Relaxed structures from a DFT study of an O vacancy near the interface of HfSiO4 on Si(001)

They can include metastable forms and reference structures, such as a clean host or a free molecule. Learned potentials proposed many of the starting structures, and made any amorphous part.

A periodic cell (H4Hf19O87Si123, charge +2), relaxed in HSE06:
233
Lattice="10.8885 0 0 0 10.8885 0 -1.2979 0.0441 32.6726" pbc="T T T"
O 9.21 1.411 0.149
O 1.157 3.926 0.086
O 3.555 6.799 0.083
Si 0.221 5.221 0.473
Si 4.792 5.766 0.465
Si 5.611 10.244 0.515
Si 8.076 2.49 0.629
Si 10.316 0.338 0.703
Si 7.394 8.638 0.662
Si 2.232 2.874 0.761
Si 2.531 7.915 0.755
Si 9.291 4.174 1.733
Si 6.457 1.24 1.786
Si 6.412 6.861 1.821
Si 3.803 4.135 1.911
Si 3.815 9.515 1.887
Si 9.158 9.559 1.896
Si 1.001 1.402 2.06
Si 1.071 6.717 2.076
Si 7.848 5.467 3.095
Si 5.147 2.67 3.157
Si 10.516 8.156 3.229
Si 2.422 10.868 3.24
Si 7.822 0.011 3.288
Si 10.533 2.834 3.293
Si 5.086 8.13 3.304
Si 2.466 5.408 3.392
Si 6.519 4.066 4.497
Si 3.763 1.366 4.578
Si 9.183 1.409 4.603
Si 9.15 6.797 4.567
Si 1.035 9.505 4.569
Si 6.462 9.517 4.626
Si 1.036 4.084 4.686
Si 3.778 6.804 4.704
Si 10.565 0.008 5.908
Si 7.825 2.743 5.947
Si 5.171 5.4 5.936
Si 2.395 2.685 5.976
Si 10.531 5.467 5.959
Si 7.817 8.143 5.961
Si 2.372 8.172 5.977
Si 5.096 10.889 5.956
Si 1.021 1.328 7.321
Si 6.466 1.366 7.291
Si 3.775 4.066 7.288
Si 9.186 4.087 7.316
Si 1.011 6.815 7.315
Si 6.479 6.77 7.333
Si 3.731 9.531 7.327
Si 9.203 9.528 7.269
Si 2.399 5.437 8.623
Si 7.828 10.873 8.621
Si 5.116 2.714 8.654
Si 10.542 2.705 8.657
Si 7.833 5.42 8.698
Si 5.091 8.143 8.662
Si 10.542 8.176 8.65
Si 2.368 10.87 8.695
Si 9.153 1.343 10.002
Si 3.758 1.361 9.999
Si 1.044 4.08 9.975
Si 6.457 4.053 10.048
Si 3.73 6.78 10.03
Si 9.197 6.812 10.009
Si 0.998 9.501 10.044
Si 6.474 9.511 9.993
Si 2.421 2.747 11.33
Si -0.316 5.441 11.324
Si 5.116 10.882 11.337
Si 7.785 2.658 11.404
Si 5.101 5.425 11.397
Si 2.361 8.13 11.395
Si 7.817 8.142 11.363
Si -0.4 10.864 11.357
Si 1.041 1.353 12.585
Si 9.202 4.071 12.638
Si 3.778 9.509 12.673
Si 9.113 9.518 12.745
Si 6.405 1.305 12.806
Si 3.758 4.065 12.772
Si 0.998 6.755 12.763
Si 6.473 6.79 12.751
Si -0.314 2.692 13.916
Si 2.379 10.897 13.925
Si 7.826 5.329 14.063
Si 2.418 5.444 14.128
Si -0.398 8.149 14.058
Si 5.112 8.186 14.088
Si 5.069 2.695 14.186
Si 7.713 10.785 14.179
Si 9.197 1.353 15.237
Si 1.046 9.538 15.257
Si 3.59 1.328 15.444
Si 1.067 3.989 15.385
Si 9.005 6.931 15.449
Si 6.5 4.01 15.546
Si 3.799 6.819 15.469
Si 6.359 9.444 15.687
Si 10.11 5.09 16.165
Si -0.216 0.125 16.517
Si 2.513 8.388 16.649
Si 8.204 2.821 16.742
Si 5.54 5.822 16.683
Si 4.637 10.656 16.817
Si 1.962 2.342 16.851
Si 7.194 7.534 16.909
O 9.219 4.116 17.078
O 0.801 1.23 17.222
O 3.484 9.563 17.39
H 9.951 10.286 17.594
O 1.467 7.614 17.681
O 5.158 0.657 18.119
O 8.177 1.998 18.117
H 5.155 5.416 18.053
O 2.381 2.796 18.348
O 7.609 7.563 18.498
O 3.95 7.714 19.299
Hf 0.659 7.254 19.374
Si 4.742 0.992 19.633
O -0.141 0.482 19.842
O 3.157 0.548 19.838
O 9.937 5.91 19.794
O 10.009 8.629 19.778
Hf 8.937 1.743 19.935
Hf 1.597 2.098 20.065
O -0.039 3.279 20.078
O 5.076 2.47 20.193
O 1.443 9.132 20.161
O 7.611 0.416 20.326
O 4.451 5.16 20.326
O 2.006 6.208 20.274
Hf 8.305 7.341 20.331
O 8.422 3.675 20.369
Si 3.599 6.526 20.354
Hf 3.482 9.354 20.389
Si -0.045 9.87 20.478
O 5.293 10.572 20.541
Si 9.81 4.433 20.608
Si 4.313 3.684 21.028
O 2.764 3.289 21.075
O 7.661 9.018 21.272
Si 6.745 10.428 21.48
O 7.159 6.266 21.61
O 3.767 7.527 21.649
O 1.447 1.085 22.015
O -0.338 9.9 22.048
O 9.424 1.661 22.087
O -0.837 4.835 22.161
O 9.399 7.415 22.26
O 3.229 9.939 22.325
O 4.996 3.949 22.508
O 7.007 0.637 22.674
O 5.844 9.331 22.658
Si 2.713 0.502 22.895
O 3.889 1.542 22.967
Si 8.139 1.706 23.126
Si 9.768 6.101 23.141
Hf 7.442 8.013 23.168
Hf 6.678 5.029 23.326
Hf -0.109 0.406 23.364
O 7.493 3.164 23.355
Hf 4.27 8.32 23.467
O 5.746 6.959 23.787
O 8.357 5.986 23.986
O 2.271 7.94 24.028
O 0.158 6.234 24.082
O 1.884 0.182 24.255
Hf 4.657 2.787 24.309
O 9 1.024 24.355
O 7.947 9.14 24.622
Si 1.432 6.824 24.869
O 5.704 1.317 25.024
O -0.183 10.015 24.958
O 5.736 4.457 25.148
O 2.48 5.636 25.208
O 4.033 9.357 25.224
O 3.071 3.132 25.4
Hf 1.793 9.469 25.798
Hf 8.916 10.328 25.828
O 1.014 7.692 26.158
Si 2.555 4.404 26.26
Si 5.956 1.137 26.591
Si 4.561 9.355 26.77
O 7.488 0.704 26.905
O -1.024 1.165 26.968
O 1.1 4.296 26.966
O 5.666 8.221 27.09
O 5.667 2.563 27.248
O 5.101 10.806 27.159
Hf 5.753 4.491 27.283
O 1.184 10.605 27.271
O 9.002 9.169 27.41
O 3.624 4.664 27.469
O 3.166 9.152 27.532
O 7.661 4.759 27.774
Si 0.224 0.787 27.868
O 1.159 2.024 28.412
Hf 8.427 1.118 28.697
O 5.197 6.196 28.668
Si 5.812 7.699 28.653
Hf 0.617 4.108 28.814
O 9.586 3.213 28.899
Si 8.5 8.903 28.92
Si 8.676 4.606 29.027
O 7.396 7.708 29.011
O 3.564 0.869 29.107
O -0.895 5.608 29.096
O -0.581 0.334 29.224
O 5.293 3.863 29.516
O 7.864 10.282 29.455
Si 2.328 1.71 29.606
O 4.916 8.626 29.595
Hf 3.683 5.071 29.741
O 1.635 5.727 29.664
O 7.162 2.092 29.756
O -1.063 8.519 29.833
Hf 3.353 9.822 29.762
O 2.424 3.324 29.907
O 1.63 8.794 29.974
Si 6.558 3.408 30.434
O 7.748 4.542 30.36
Hf 0.192 7.026 30.451
O 1.597 0.666 30.615
Hf 0.193 10.108 30.782
O 3.968 5.385 31.622
O 3.842 10.274 31.63
O -0.947 6.103 31.747
O 6.094 3.172 31.95
H 6.501 8.288 31.958
O 0.392 8.434 32.089
O -1.06 10.793 32.066
H 1.627 2.218 32.333

A periodic cell (H4Hf19O87Si123), relaxed in HSE06:
233
Lattice="10.8885 0 0 0 10.8885 0 -1.2979 0.0441 32.6726" pbc="T T T"
O 1.2 3.951 0.101
O 3.598 6.828 0.09
O 9.256 1.44 0.166
Si 4.826 5.782 0.448
Si 0.249 5.238 0.479
Si 5.626 10.259 0.469
Si 8.112 2.51 0.64
Si 10.355 0.356 0.712
Si 2.553 7.935 0.736
Si 7.431 8.672 0.654
Si 2.279 2.901 0.771
Si 9.326 4.197 1.746
Si 6.484 1.255 1.778
Si 6.451 6.887 1.808
Si 3.845 4.167 1.922
Si 3.843 9.541 1.87
Si 9.188 9.589 1.91
Si 1.044 1.428 2.065
Si 1.104 6.745 2.076
Si 7.891 5.508 3.102
Si 2.473 0.014 3.245
Si 5.196 2.703 3.164
Si 10.56 8.192 3.241
Si 7.854 0.048 3.298
Si 10.58 2.866 3.303
Si 5.127 8.166 3.293
Si 2.507 5.449 3.4
Si 6.566 4.107 4.509
Si 3.81 1.405 4.591
Si 9.225 1.449 4.615
Si 9.193 6.836 4.582
Si 1.083 9.546 4.582
Si 6.499 9.552 4.634
Si 1.08 4.123 4.699
Si 3.824 6.849 4.71
Si 10.616 0.057 5.925
Si 5.146 0.044 5.975
Si 2.446 2.732 5.993
Si 7.88 2.794 5.966
Si 5.221 5.451 5.95
Si 10.579 5.513 5.978
Si 2.427 8.222 5.995
Si 7.865 8.191 5.978
Si 1.073 1.38 7.347
Si 6.52 1.418 7.31
Si 3.826 4.12 7.306
Si 9.238 4.138 7.349
Si 1.06 6.868 7.332
Si 9.255 9.579 7.287
Si 6.531 6.821 7.357
Si 3.786 9.582 7.356
Si 7.89 0.045 8.644
Si 2.453 5.498 8.644
Si 2.427 0.041 8.727
Si -0.285 2.763 8.695
Si 5.175 2.776 8.674
Si 7.89 5.482 8.733
Si -0.287 8.238 8.675
Si 5.152 8.199 8.698
Si 3.823 1.429 10.028
Si 9.213 1.397 10.042
Si 1.107 4.149 10.013
Si 9.261 6.879 10.044
Si 6.547 9.573 10.024
Si 6.509 4.115 10.082
Si 3.78 6.837 10.061
Si 1.055 9.563 10.08
Si -0.329 0.042 11.411
Si 5.194 0.068 11.364
Si 7.853 2.731 11.438
Si 2.494 2.821 11.368
Si -0.25 5.516 11.367
Si 5.15 5.49 11.437
Si 2.417 8.191 11.432
Si 7.893 8.217 11.408
Si 1.092 1.46 12.629
Si 9.254 4.155 12.674
Si 3.841 9.592 12.687
Si 6.481 1.377 12.848
Si 3.817 4.132 12.84
Si 1.062 6.831 12.825
Si 6.539 6.852 12.77
Si 9.203 9.576 12.819
Si 2.454 0.108 13.937
Si -0.224 2.833 13.97
Si 7.906 5.445 14.088
Si 5.19 8.271 14.087
Si 2.454 5.495 14.205
Si -0.337 8.19 14.167
Si 7.814 10.884 14.232
Si 5.151 2.758 14.251
Si 9.305 1.48 15.28
Si 1.155 9.638 15.285
Si 3.648 1.388 15.504
Si 1.018 4.145 15.503
Si 9.17 6.816 15.533
Si 3.888 6.905 15.467
Si 6.613 4.098 15.566
Si 6.464 9.491 15.695
Si -0.115 0.22 16.549
Si 5.625 5.908 16.678
Si 2.645 8.493 16.675
Si 8.346 2.977 16.797
Si 4.767 10.714 16.843
Si 1.995 2.479 16.86
Si -0.443 5.364 16.896
Si 7.33 7.563 16.88
O 0.891 1.3 17.336
O 9.331 4.186 17.298
O 3.655 9.597 17.557
H 10.017 10.319 17.551
O 1.661 7.801 17.754
O 5.317 0.732 18.11
O 8.161 2.023 18.084
H 5.214 5.546 18.056
O 2.364 2.986 18.357
O 7.623 7.568 18.506
Hf 0.475 6.928 19.019
O 3.183 0.699 19.646
Si 4.805 1.041 19.6
O 3.992 7.699 19.729
O 10.024 8.448 19.703
O -0.334 0.409 19.774
Hf 8.833 1.668 19.909
O 9.735 5.791 19.938
Hf 1.529 2.1 19.957
O 1.403 9.331 20.025
Hf 3.325 9.504 20.049
O -0.144 3.215 20.138
O 1.872 6.141 20.086
O 5.116 2.49 20.203
O 4.32 5.065 20.215
O 7.491 0.355 20.288
Hf 8.27 7.283 20.343
Si -0.124 9.781 20.363
O 8.294 3.55 20.484
Si 3.424 6.39 20.516
O 5.203 10.585 20.516
Si 9.672 4.325 20.709
Si 4.241 3.648 20.983
O 2.71 3.181 21.072
O 7.626 8.976 21.282
Si 6.642 10.344 21.442
O 7.077 6.204 21.638
O 1.391 0.963 21.89
O -0.437 9.798 21.947
O 9.338 1.556 22.076
O 3.523 6.784 22.066
O 3.157 9.782 22.099
O 9.942 4.72 22.267
O 9.298 7.345 22.332
O 4.9 3.9 22.482
O 5.719 9.187 22.564
Si 2.651 0.332 22.745
O 6.923 0.52 22.667
O 3.828 1.37 22.93
Si 8.042 1.615 23.106
Hf -0.185 0.296 23.246
Si 9.666 6.021 23.198
Hf 7.341 7.954 23.172
O 7.371 3.063 23.341
Hf 6.594 4.982 23.29
Hf 4.13 8.145 23.343
O 5.698 6.893 23.833
O 8.255 5.894 24.037
O 2.095 7.953 24.036
O 1.826 10.903 24.11
Hf 4.569 2.697 24.204
O 0.05 6.154 24.158
O 8.926 0.938 24.327
O 7.836 9.09 24.641
Si 1.335 6.787 24.883
O -0.247 9.947 24.907
O 5.662 1.311 25.009
O 5.653 4.36 25.146
O 2.438 5.637 25.205
O 3.955 9.207 25.174
O 3.015 3.105 25.337
Hf 1.731 9.406 25.722
Hf 8.865 10.273 25.777
Si 2.53 4.375 26.216
O 0.951 7.647 26.195
Si 5.912 1.086 26.565
Si 4.504 9.277 26.702
O 7.438 0.634 26.893
O 9.814 1.149 26.945
O 1.079 4.265 26.942
O 5.627 8.171 27.072
O 5.036 10.741 27.073
Hf 5.722 4.414 27.21
O 1.172 10.621 27.183
O 5.664 2.486 27.295
O 3.602 4.599 27.439
O 8.983 9.144 27.4
O 3.137 9.107 27.529
O 7.632 4.72 27.733
Si 0.194 0.762 27.814
O 1.12 1.997 28.394
O 5.179 6.137 28.641
Si 5.784 7.647 28.623
Hf 8.396 1.078 28.658
Hf 0.596 4.085 28.784
O 9.567 3.199 28.867
Si 8.471 8.874 28.899
Si 8.65 4.587 28.982
O 7.368 7.676 28.99
O 3.519 0.828 29.076
O -0.919 5.593 29.07
O -0.6 0.29 29.179
O 7.84 10.252 29.45
O 5.262 3.806 29.546
Si 2.291 1.68 29.581
O 1.617 5.702 29.649
O 4.89 8.554 29.592
Hf 3.681 5.03 29.713
Hf 3.341 9.772 29.701
O 7.179 2.065 29.775
O -1.095 8.493 29.826
O 2.4 3.294 29.881
O 1.603 8.78 29.939
O 7.731 4.536 30.323
Si 6.559 3.386 30.428
Hf 0.175 7.008 30.415
O 1.557 0.666 30.615
Hf 0.172 10.096 30.753
O 3.962 5.383 31.6
O 3.848 10.262 31.588
O -0.944 6.099 31.741
O 6.13 3.182 31.961
H 6.562 8.319 31.959
O 0.407 8.424 32.066
O -1.046 10.788 32.07
H 1.676 2.248 32.342

A periodic cell (H4Hf19O87Si123, charge +1, net moment 1 μB), relaxed in HSE06:
233
Lattice="10.8885 0 0 0 10.8885 0 -1.2979 0.0441 32.6726" pbc="T T T"
O 1.186 3.949 0.097
O 3.583 6.823 0.087
O 9.24 1.438 0.161
Si 0.238 5.236 0.483
Si 4.813 5.782 0.458
Si 5.622 10.259 0.493
Si 8.097 2.509 0.639
Si 10.341 0.359 0.713
Si 2.546 7.931 0.748
Si 7.419 8.667 0.659
Si 2.263 2.897 0.769
Si 9.313 4.195 1.745
Si 6.476 1.256 1.785
Si 6.439 6.885 1.814
Si 3.831 4.161 1.92
Si 3.833 9.538 1.879
Si 9.179 9.586 1.907
Si 1.03 1.427 2.067
Si 1.093 6.739 2.081
Si 7.878 5.503 3.103
Si 2.457 0.011 3.246
Si 5.182 2.7 3.165
Si 10.548 8.187 3.239
Si 7.846 0.043 3.297
Si 10.566 2.864 3.304
Si 5.116 8.161 3.299
Si 2.497 5.441 3.401
Si 6.553 4.101 4.507
Si 3.797 1.4 4.588
Si 9.213 1.443 4.614
Si 9.181 6.832 4.58
Si 1.069 9.541 4.579
Si 6.489 9.548 4.634
Si 1.068 4.118 4.699
Si 3.812 6.841 4.71
Si 10.604 0.05 5.921
Si 5.209 5.443 5.947
Si 5.134 0.04 5.97
Si 2.434 2.725 5.991
Si 7.865 2.787 5.961
Si 10.567 5.508 5.975
Si 2.412 8.215 5.989
Si 7.854 8.185 5.975
Si 1.061 1.371 7.339
Si 6.506 1.411 7.306
Si 3.815 4.112 7.302
Si 9.224 4.13 7.339
Si 1.049 6.863 7.328
Si 3.771 9.575 7.346
Si 9.243 9.573 7.283
Si 6.518 6.813 7.35
Si 7.875 0.037 8.637
Si 2.443 5.49 8.636
Si 2.412 0.031 8.717
Si -0.3 2.754 8.682
Si 5.163 2.767 8.671
Si 7.877 5.472 8.722
Si -0.3 8.23 8.67
Si 5.136 8.191 8.684
Si 3.807 1.416 10.017
Si 9.2 1.392 10.031
Si 1.092 4.139 9.995
Si 9.246 6.867 10.031
Si 6.527 9.563 10.009
Si 6.501 4.107 10.077
Si 3.771 6.831 10.052
Si 1.042 9.555 10.073
Si 2.475 2.812 11.347
Si -0.264 5.502 11.35
Si -0.347 0.036 11.398
Si 5.176 0.054 11.351
Si 7.843 2.72 11.434
Si 5.143 5.483 11.428
Si 2.405 8.181 11.422
Si 7.872 8.202 11.387
Si 1.081 1.451 12.613
Si 9.254 4.145 12.672
Si 3.83 9.576 12.677
Si 6.463 1.365 12.831
Si 3.801 4.122 12.812
Si 1.045 6.812 12.805
Si 6.53 6.849 12.769
Si 9.17 9.567 12.788
Si 2.44 0.098 13.913
Si -0.242 2.804 13.971
Si 7.891 5.414 14.088
Si -0.354 8.19 14.121
Si 5.175 8.259 14.088
Si 5.132 2.755 14.218
Si 2.45 5.487 14.18
Si 7.783 10.861 14.212
Si 1.123 9.624 15.236
Si 9.276 1.443 15.262
Si 3.644 1.385 15.464
Si 1.067 4.098 15.496
Si 3.866 6.884 15.455
Si 9.102 6.894 15.51
Si 6.582 4.077 15.559
Si 6.43 9.5 15.698
Si -0.139 0.188 16.524
Si 2.599 8.475 16.614
Si -0.542 5.299 16.696
Si 5.597 5.886 16.675
Si 8.302 2.92 16.775
Si 4.708 10.71 16.821
Si 2.014 2.414 16.871
Si 7.268 7.575 16.895
O 9.286 4.176 17.23
O 0.864 1.278 17.288
O 3.572 9.61 17.407
O 1.541 7.746 17.62
H 10.012 10.304 17.556
H 5.204 5.482 18.045
O 5.194 0.706 18.133
O 8.19 2 18.092
O 2.42 2.848 18.382
O 7.613 7.564 18.508
Hf 0.517 7.067 19.091
O 3.971 7.665 19.271
Si 4.708 0.967 19.639
O 9.999 8.498 19.727
O -0.204 0.393 19.811
O 3.12 0.524 19.797
Hf 8.889 1.658 19.912
O 9.8 5.806 19.867
Hf 1.543 2.044 20.009
O 1.921 6.152 20.045
O -0.115 3.203 20.103
O 1.424 9.098 20.062
O 5.027 2.434 20.229
O 7.553 0.339 20.292
O 4.353 5.106 20.308
Si 3.501 6.474 20.27
Hf 8.275 7.276 20.337
Hf 3.404 9.299 20.31
O 8.34 3.554 20.438
Si -0.055 9.76 20.41
O 5.236 10.524 20.525
Si 9.716 4.336 20.659
Si 4.222 3.642 21.021
O 2.682 3.221 21.084
O 7.624 8.961 21.284
Si 6.685 10.358 21.447
O 7.101 6.192 21.615
O 3.596 7.44 21.606
O 1.385 1.022 21.98
O -0.362 9.798 21.987
O 9.367 1.562 22.078
O 9.966 4.746 22.216
O 9.318 7.354 22.301
O 3.17 9.879 22.271
O 4.905 3.913 22.506
O 5.765 9.245 22.621
O 6.941 0.559 22.651
Si 2.649 0.431 22.852
O 3.825 1.47 22.97
Si 8.072 1.629 23.106
Si 9.688 6.033 23.17
Hf 7.358 7.951 23.167
Hf -0.174 0.309 23.298
O 7.418 3.086 23.333
Hf 6.62 4.967 23.287
Hf 4.169 8.241 23.395
O 5.651 6.886 23.75
O 8.272 5.918 24.012
O 2.169 7.896 24.012
O 0.075 6.164 24.122
O 1.818 0.1 24.211
O 8.934 0.943 24.335
Hf 4.596 2.736 24.277
O 7.859 9.074 24.636
Si 1.362 6.772 24.871
O -0.244 9.938 24.931
O 5.682 1.304 25.012
O 5.686 4.398 25.148
O 2.438 5.601 25.195
O 3.969 9.267 25.189
O 3.029 3.091 25.398
Hf 1.736 9.416 25.763
Hf 8.864 10.269 25.799
Si 2.526 4.372 26.249
O 0.97 7.641 26.17
Si 5.921 1.097 26.575
Si 4.51 9.303 26.729
O 7.444 0.643 26.902
O -1.07 1.138 26.951
O 1.074 4.276 26.965
O 5.628 8.186 27.075
O 5.041 10.764 27.1
Hf 5.727 4.441 27.248
O 1.152 10.589 27.227
O 5.657 2.511 27.27
O 8.979 9.138 27.408
O 3.602 4.628 27.457
O 3.129 9.114 27.522
Si 0.19 0.762 27.837
O 7.635 4.732 27.753
O 1.127 1.996 28.394
Si 5.783 7.665 28.634
Hf 8.396 1.086 28.676
O 5.176 6.158 28.654
Hf 0.594 4.085 28.808
O 9.564 3.198 28.881
Si 8.472 8.877 28.913
Si 8.653 4.59 29.003
O 7.366 7.683 29
O 3.533 0.838 29.081
O -0.917 5.592 29.086
O -0.606 0.307 29.202
O 5.269 3.827 29.53
O 7.84 10.257 29.455
Si 2.301 1.684 29.582
O 4.887 8.584 29.587
Hf 3.673 5.043 29.729
O 1.616 5.704 29.664
Hf 3.336 9.793 29.738
O 7.161 2.071 29.768
O -1.092 8.499 29.835
O 2.402 3.297 29.888
O 1.606 8.779 29.957
O 7.731 4.534 30.34
Si 6.551 3.392 30.432
Hf 0.178 7.014 30.436
O 1.573 0.652 30.607
Hf 0.171 10.097 30.768
O 3.961 5.383 31.61
O 3.845 10.269 31.609
O -0.952 6.105 31.748
O 6.109 3.179 31.959
H 6.538 8.316 31.959
O 0.397 8.43 32.08
O -1.051 10.798 32.073
H 1.656 2.241 32.34

A periodic cell (H4Hf19O88Si123), relaxed in r2SCAN:
234
Lattice="10.8885 0 0 0 10.8885 0 -1.2979 0.0441 32.6726" pbc="T T T"
O 1.185 3.937 0.048
O 9.221 1.425 0.129
O 3.565 6.811 0.053
Si 4.806 5.778 0.441
Si 0.238 5.227 0.452
Si 5.622 10.252 0.471
Si 8.087 2.501 0.626
Si 7.415 8.646 0.624
Si 10.329 0.349 0.682
Si 2.258 2.885 0.737
Si 2.54 7.926 0.735
Si 9.31 4.183 1.721
Si 6.467 1.243 1.769
Si 6.43 6.873 1.794
Si 3.823 4.148 1.893
Si 3.83 9.528 1.859
Si 9.175 9.564 1.871
Si 1.021 1.413 2.034
Si 1.088 6.723 2.059
Si 5.165 2.682 3.143
Si 7.865 5.481 3.079
Si 10.536 8.166 3.213
Si 2.441 10.881 3.221
Si 7.84 0.018 3.272
Si 10.556 2.842 3.278
Si 5.105 8.145 3.283
Si 2.485 5.419 3.379
Si 6.538 4.08 4.486
Si 3.78 1.379 4.566
Si 9.203 1.418 4.59
Si 9.166 6.809 4.554
Si 1.055 9.518 4.555
Si 6.481 9.527 4.614
Si 1.056 4.093 4.675
Si 3.799 6.818 4.69
Si 5.117 0.015 5.946
Si 10.587 0.021 5.903
Si 7.848 2.756 5.938
Si 5.191 5.416 5.931
Si 10.548 5.477 5.946
Si 2.415 2.698 5.971
Si 2.394 8.188 5.969
Si 7.838 8.156 5.955
Si 1.044 1.341 7.321
Si 6.488 1.381 7.285
Si 3.794 4.081 7.285
Si 9.207 4.099 7.315
Si 1.025 6.827 7.301
Si 6.502 6.785 7.333
Si 3.756 9.548 7.323
Si 9.225 9.54 7.266
Si 2.413 5.456 8.616
Si -0.325 8.183 8.649
Si 7.851 10.889 8.619
Si -0.322 2.72 8.662
Si 5.139 2.731 8.653
Si 7.858 5.436 8.702
Si 5.116 8.162 8.666
Si 2.395 10.885 8.699
Si 3.787 1.38 10.008
Si 9.179 1.351 10.006
Si 1.067 4.102 9.982
Si 3.741 6.8 10.024
Si 9.22 6.827 10.024
Si 1.028 9.502 10.04
Si 6.505 9.528 10.002
Si 6.476 4.072 10.052
Si 2.449 2.773 11.338
Si -0.289 5.46 11.346
Si 7.813 2.678 11.403
Si 5.109 5.453 11.39
Si 2.385 8.142 11.413
Si 7.839 8.158 11.385
Si -0.364 10.861 11.352
Si 5.149 10.9 11.351
Si 1.06 1.369 12.569
Si 9.212 4.092 12.648
Si 3.804 9.532 12.691
Si 6.443 1.327 12.818
Si 3.778 4.106 12.788
Si 1.029 6.773 12.798
Si 6.468 6.805 12.756
Si 9.167 9.519 12.765
Si 2.413 0.053 13.927
Si -0.281 2.703 13.898
Si 7.832 5.378 14.047
Si -0.378 8.14 14.117
Si 5.13 8.21 14.127
Si 5.104 2.734 14.189
Si 2.429 5.448 14.184
Si 7.776 10.809 14.183
Si 9.252 1.38 15.251
Si 1.105 9.568 15.258
Si 1.019 3.977 15.371
Si 3.641 1.368 15.454
Si 6.542 4.039 15.547
Si 9.078 6.792 15.456
Si 3.806 6.855 15.535
Si 6.454 9.463 15.696
Si -0.164 0.139 16.534
Si -0.56 5.171 16.556
Si 5.587 5.854 16.698
Si 2.615 8.537 16.71
Si 1.981 2.387 16.843
Si 8.26 2.861 16.754
Si 4.787 10.754 16.813
Si 7.298 7.524 16.899
O 9.249 4.105 17.17
O 0.852 1.234 17.278
O 3.662 9.666 17.396
H 9.986 10.278 17.584
O 0.269 5.799 17.78
O 1.644 8.101 17.913
O 5.25 0.759 18.135
O 8.173 1.975 18.104
H 5.225 5.437 18.074
O 2.375 2.862 18.35
O 7.655 7.551 18.516
Hf 0.592 7.064 19.178
O 4.055 7.721 19.325
Si 4.749 1.007 19.642
O -0.193 0.449 19.849
O 3.155 0.577 19.798
O 10.03 8.545 19.793
Hf 8.91 1.706 19.923
Hf 1.552 2.094 20.015
O 9.772 5.86 20.046
O 5.076 2.473 20.242
O -0.108 3.249 20.176
O 2.016 6.184 20.169
O 7.597 0.373 20.326
O 4.444 5.15 20.331
Si 3.587 6.522 20.321
O 1.456 9.231 20.296
Hf 3.416 9.355 20.34
Hf 8.319 7.325 20.358
O 8.331 3.58 20.483
Si -0.06 9.821 20.484
O 5.27 10.571 20.547
Si 9.705 4.368 20.752
Si 4.268 3.684 21.029
O 2.722 3.264 21.065
O 7.649 9.005 21.324
Si 6.712 10.406 21.479
O 7.115 6.24 21.663
O 3.691 7.481 21.663
O 1.404 1.067 22.003
O 9.385 1.646 22.121
O -0.448 9.889 22.055
O 9.936 4.734 22.333
O 3.233 9.941 22.32
O 9.338 7.395 22.379
O 4.925 3.959 22.529
O 6.949 0.628 22.672
O 5.802 9.309 22.674
Si 2.676 0.485 22.876
O 3.848 1.537 22.976
Si 8.079 1.693 23.135
Si 9.691 6.063 23.242
Hf 7.387 7.997 23.199
Hf -0.159 0.398 23.328
Hf 6.628 5.039 23.301
O 7.395 3.134 23.397
Hf 4.206 8.304 23.424
O 5.673 6.939 23.805
O 2.181 7.96 24.038
O 8.272 5.963 24.086
O 1.851 0.164 24.246
O 0.089 6.2 24.187
Hf 4.652 2.768 24.288
O 8.934 1.002 24.372
O 7.863 9.127 24.679
Si 1.387 6.825 24.901
O 5.687 1.294 25.035
O -0.213 9.995 24.965
O 5.69 4.453 25.187
O 2.474 5.655 25.216
O 3.987 9.339 25.222
O 3.064 3.128 25.395
Hf 1.76 9.468 25.768
Hf 8.888 10.323 25.808
Si 2.551 4.405 26.247
O 1.005 7.691 26.21
Si 5.937 1.123 26.602
Si 4.544 9.333 26.751
O 7.473 0.701 26.924
O -1.031 1.185 26.96
O 1.088 4.302 26.958
O 5.662 8.206 27.081
Hf 5.742 4.474 27.247
O 5.092 10.779 27.166
O 5.65 2.543 27.282
O 1.202 10.617 27.271
O 9.002 9.182 27.418
O 3.609 4.655 27.475
O 3.17 9.129 27.559
Si 0.221 0.794 27.847
O 7.654 4.749 27.761
O 1.154 2.032 28.406
Si 5.816 7.688 28.642
Hf 8.423 1.115 28.691
O 5.205 6.182 28.664
Hf 0.616 4.113 28.805
O 9.585 3.22 28.905
Si 8.494 8.907 28.919
Si 8.669 4.615 29.015
O 7.401 7.698 29.009
O 3.562 0.872 29.088
O -0.902 5.625 29.079
O -0.581 0.33 29.21
O 5.273 3.842 29.533
O 7.855 10.283 29.472
Si 2.328 1.716 29.596
O 4.927 8.61 29.605
Hf 3.691 5.072 29.714
O 1.637 5.736 29.653
Hf 3.356 9.807 29.705
O 7.172 2.092 29.774
O -1.066 8.525 29.832
O 2.422 3.329 29.91
O 1.632 8.785 29.958
Si 6.554 3.413 30.434
O 7.739 4.557 30.353
Hf 0.197 7.034 30.426
O 1.592 0.678 30.613
Hf 0.203 10.114 30.761
O 3.985 5.399 31.6
O 3.848 10.28 31.589
O -0.95 6.113 31.726
H 6.527 8.291 31.921
O 6.095 3.19 31.956
O -1.057 10.806 32.038
O 0.389 8.444 32.078
H 1.667 2.226 32.32
